Relaxed structures: P-3m1 SrMg2As2(0001) on Fm-3m SnTe(111)

2 cells of SrMg2As2(0001) on 2 of SnTe(111), with [11-20] along [1-10]; the film is strained by +1.8% and +1.8% in the plane and −0.9% along its normal. The learned potential PET-MAD placed the film on the substrate, for up to three pairs of terminations. DFT then relaxed up to 6 Å on each side of the interface, with the rest of the substrate held and the rest of the film rigid, and the same atoms of each slab alone.

The interface (12 As, 12 Mg, 14 Sn, 6 Sr and 14 Te atoms), relaxed in r2SCAN+rVV10:
58
Lattice="-2.2405 3.8807 0 -6.7216 -3.8807 0 0 0 60.48" pbc="T T F"
Sn -4.539 2.552 7.08
Te -4.44 -2.551 8.61
Te -2.269 1.279 8.551
Sn -4.535 -0.024 10.299
Sn -2.271 3.855 10.606
Te -6.744 -1.305 12.268
Te -2.204 -1.267 12.336
Sn -4.481 -2.587 14.141
Sn -2.24 1.294 14.141
Te -4.481 0 15.971
Te 0 0 15.971
Sn -6.722 -1.294 17.8
Sn -2.24 -1.294 17.8
Te -4.481 -2.587 19.63
Te -2.24 1.294 19.63
Sn -4.481 0 21.459
Sn 0 0 21.459
Te -6.722 -1.294 23.288
Te -2.24 -1.294 23.288
Sn -4.481 -2.587 25.118
Sn -2.24 1.294 25.118
Te -4.495 -0.001 26.938
Te -0.019 -0.005 26.955
Sn -6.68 -1.276 28.655
Sn -4.452 2.603 28.88
Te -4.567 -2.626 30.603
Te -2.199 1.324 30.589
Sn -4.404 0.039 32.105
Mg -2.074 1.435 33.489
Mg -4.656 -2.671 33.593
As -2.266 -1.269 34.223
As -6.711 -1.264 34.476
Sr -4.478 0.038 36.255
Sr -0.032 0.017 36.306
As -4.495 -2.558 38.194
As -2.263 1.318 38.196
Mg -6.739 -1.266 38.991
Mg -2.258 -1.266 38.991
Mg -4.499 -2.561 40.885
Mg -2.258 1.319 40.885
As -6.74 -1.267 41.684
As -2.259 -1.267 41.684
Sr -4.498 0.026 43.599
Sr -0.018 0.026 43.599
As -4.499 -2.56 45.513
As -2.259 1.321 45.513
Mg -6.739 -1.266 46.31
Mg -2.258 -1.266 46.31
Mg -4.499 -2.561 48.204
Mg -2.258 1.319 48.204
As -6.74 -1.267 49.003
As -2.259 -1.267 49.003
Sr -4.499 0.025 50.895
Sr -0.018 0.025 50.895
As -4.503 -2.562 52.882
As -2.262 1.318 52.882
Mg -6.743 -1.268 53.436
Mg -2.262 -1.268 53.436

The strained slab of P-3m1 SrMg2As2(0001) alone (12 As, 12 Mg and 6 Sr atoms), relaxed in r2SCAN+rVV10:
30
Lattice="-2.2405 3.8807 0 -6.7216 -3.8807 0 0 0 33.6" pbc="T T F"
Mg -4.509 -2.549 6.96
Mg -2.269 1.331 6.96
As -6.749 -1.257 7.519
As -2.268 -1.257 7.519
Sr -4.507 0.035 9.504
Sr -0.026 0.035 9.504
As -4.505 -2.555 11.395
As -2.265 1.326 11.395
Mg -6.745 -1.261 12.195
Mg -2.264 -1.261 12.195
Mg -4.504 -2.556 14.089
Mg -2.264 1.325 14.089
As -6.745 -1.262 14.888
As -2.264 -1.262 14.888
Sr -4.504 0.031 16.803
Sr -0.023 0.031 16.803
As -4.505 -2.555 18.717
As -2.264 1.326 18.717
Mg -6.745 -1.261 19.514
Mg -2.264 -1.261 19.514
Mg -4.504 -2.556 21.408
Mg -2.264 1.325 21.408
As -6.745 -1.262 22.207
As -2.264 -1.262 22.207
Sr -4.505 0.031 24.099
Sr -0.024 0.031 24.099
As -4.508 -2.557 26.086
As -2.268 1.324 26.086
Mg -6.749 -1.262 26.64
Mg -2.268 -1.262 26.64
